Relaxed surfaces of Lu2Pd2In (P4/mbm)

Miller indices refer to the conventional cell with roughly a = 7.7 Å, c = 3.5 Å. A slab's termination, or an adsorbate's site, needn't be the most stable one. Unless it was free, the lattice is the bulk crystal's, which may come from another functional.

A (201) slab (6 In, 12 Lu and 12 Pd atoms), relaxed in RPBE:
30
Lattice="7.7863 0 0 0 10.6557 0 0 0 21.9216" pbc="T T F"
Pd 6.622 1.585 7.798
Pd 5.058 6.912 7.798
Lu 5.116 3.978 8.007
Lu 6.563 9.306 8.007
In 3.894 0.87 8.31
In 7.786 6.198 8.31
Pd 1.09 0.143 8.839
Lu 1.343 3.025 8.823
Pd 2.803 5.471 8.839
Lu 2.55 8.353 8.823
Pd 6.778 4.064 10.209
Pd 4.901 9.391 10.209
Lu 6.477 1.151 10.559
Lu 5.203 6.479 10.559
In 3.893 3.363 10.961
In 0 8.691 10.961
Lu 2.584 0.247 11.363
Lu 1.309 5.574 11.363
Pd 1.008 2.662 11.713
Pd 2.885 7.99 11.713
Pd 4.983 1.255 13.083
Lu 6.443 3.701 13.098
Pd 6.697 6.582 13.083
Lu 5.236 9.028 13.098
In 0.001 0.528 13.612
In 3.892 5.856 13.612
Lu 2.67 2.747 13.915
Lu 1.223 8.075 13.915
Pd 1.165 5.141 14.123
Pd 2.728 10.469 14.123

A (201) slab with C added as an adsorbate (1 C, 6 In, 12 Lu and 12 Pd atoms), relaxed in RPBE with the first 16 atoms held:
31
Lattice="7.7863 0 0 0 10.6557 0 0 0 21.9216" pbc="T T F"
Pd 6.622 1.585 6.548
Pd 5.058 6.912 6.548
Lu 5.116 3.978 6.757
Lu 6.563 9.306 6.757
In 3.894 0.87 7.06
In 7.786 6.198 7.06
Pd 1.09 0.143 7.589
Lu 1.343 3.025 7.573
Pd 2.803 5.471 7.589
Lu 2.55 8.353 7.573
Pd 6.778 4.064 8.959
Pd 4.901 9.391 8.959
Lu 6.477 1.151 9.309
Lu 5.203 6.479 9.309
In 3.893 3.363 9.711
In 0 8.691 9.711
Lu 2.582 0.204 10.128
Lu 1.289 5.572 10.131
Pd 1.036 2.593 10.344
Pd 2.905 7.929 10.412
Pd 6.719 6.703 11.792
Lu 5.204 9.105 11.845
Pd 4.963 1.356 11.879
Lu 6.579 3.775 11.872
C 4.352 3.615 12.055
In 7.726 0.526 12.296
In 3.923 5.875 12.44
Lu 1.271 8.17 12.629
Lu 2.418 2.82 12.746
Pd 2.725 10.515 12.885
Pd 1.126 5.354 12.969

A (201) slab with C added as an adsorbate (1 C, 6 In, 12 Lu and 12 Pd atoms), relaxed in RPBE with the first 16 atoms held:
31
Lattice="7.7863 0 0 0 10.6557 0 0 0 21.9216" pbc="T T F"
Pd 6.622 1.585 6.548
Pd 5.058 6.912 6.548
Lu 5.116 3.978 6.757
Lu 6.563 9.306 6.757
In 3.894 0.87 7.06
In 7.786 6.198 7.06
Pd 1.09 0.143 7.589
Lu 1.343 3.025 7.573
Pd 2.803 5.471 7.589
Lu 2.55 8.353 7.573
Pd 6.778 4.064 8.959
Pd 4.901 9.391 8.959
Lu 6.477 1.151 9.309
Lu 5.203 6.479 9.309
In 3.893 3.363 9.711
In 0 8.691 9.711
Lu 2.534 0.265 10.102
Lu 1.279 5.619 10.069
Pd 1.063 2.703 10.481
Pd 2.872 8.021 10.478
Pd 4.936 1.163 11.722
Pd 6.653 6.58 11.812
Lu 5.266 9.023 11.845
Lu 6.368 3.649 11.915
In 3.843 5.845 12.34
In 7.759 0.666 12.637
C 0.559 2.883 12.708
Lu 1.163 8.002 12.685
Pd 1.181 5.037 12.775
Pd 2.77 10.304 12.841
Lu 2.762 2.606 12.9

A (201) slab with CH3 added as an adsorbate (1 C, 3 H, 6 In, 12 Lu and 12 Pd atoms), relaxed in RPBE with the first 16 atoms held:
34
Lattice="7.7863 0 0 0 10.6557 0 0 0 21.9216" pbc="T T F"
Pd 6.622 1.585 6.548
Pd 5.058 6.912 6.548
Lu 5.116 3.978 6.757
Lu 6.563 9.306 6.757
In 3.894 0.87 7.06
In 7.786 6.198 7.06
Pd 1.09 0.143 7.589
Lu 1.343 3.025 7.573
Pd 2.803 5.471 7.589
Lu 2.55 8.353 7.573
Pd 6.778 4.064 8.959
Pd 4.901 9.391 8.959
Lu 6.477 1.151 9.309
Lu 5.203 6.479 9.309
In 3.893 3.363 9.711
In 0 8.691 9.711
Lu 2.566 0.289 10.082
Lu 1.271 5.563 10.098
Pd 2.831 8.024 10.425
Pd 1.003 2.689 10.562
Pd 4.997 1.108 11.714
Pd 6.666 6.534 11.813
Lu 5.228 8.975 11.832
Lu 6.29 3.673 12.026
In 3.812 5.971 12.244
In 0.013 0.521 12.335
Lu 1.184 8.033 12.661
Lu 2.927 2.808 12.762
Pd 1.146 5.075 12.813
Pd 2.697 10.438 12.81
C 4.868 3.272 14.229
H 5.851 3.662 14.565
H 4.803 2.264 14.688
H 4.158 3.933 14.775

A (201) slab with CH3 added as an adsorbate (1 C, 3 H, 6 In, 12 Lu and 12 Pd atoms), relaxed in RPBE with the first 16 atoms held:
34
Lattice="7.7863 0 0 0 10.6557 0 0 0 21.9216" pbc="T T F"
Pd 6.622 1.585 6.548
Pd 5.058 6.912 6.548
Lu 5.116 3.978 6.757
Lu 6.563 9.306 6.757
In 3.894 0.87 7.06
In 7.786 6.198 7.06
Pd 1.09 0.143 7.589
Lu 1.343 3.025 7.573
Pd 2.803 5.471 7.589
Lu 2.55 8.353 7.573
Pd 6.778 4.064 8.959
Pd 4.901 9.391 8.959
Lu 6.477 1.151 9.309
Lu 5.203 6.479 9.309
In 3.893 3.363 9.711
In 0 8.691 9.711
Lu 2.606 0.224 10.124
Lu 1.288 5.566 10.094
Pd 1.019 2.663 10.43
Pd 2.894 7.964 10.442
Pd 5.003 1.264 11.778
Pd 6.705 6.563 11.823
Lu 6.468 3.681 11.855
Lu 5.234 9.016 11.982
In 0.09 0.481 12.284
In 3.89 5.754 12.275
Lu 2.655 2.665 12.647
Lu 1.24 8.042 12.642
Pd 1.175 5.101 12.852
Pd 2.763 10.371 13.041
H 4.505 8.268 14.267
C 4.337 9.37 14.289
H 5.335 9.864 14.309
H 3.908 9.569 15.282
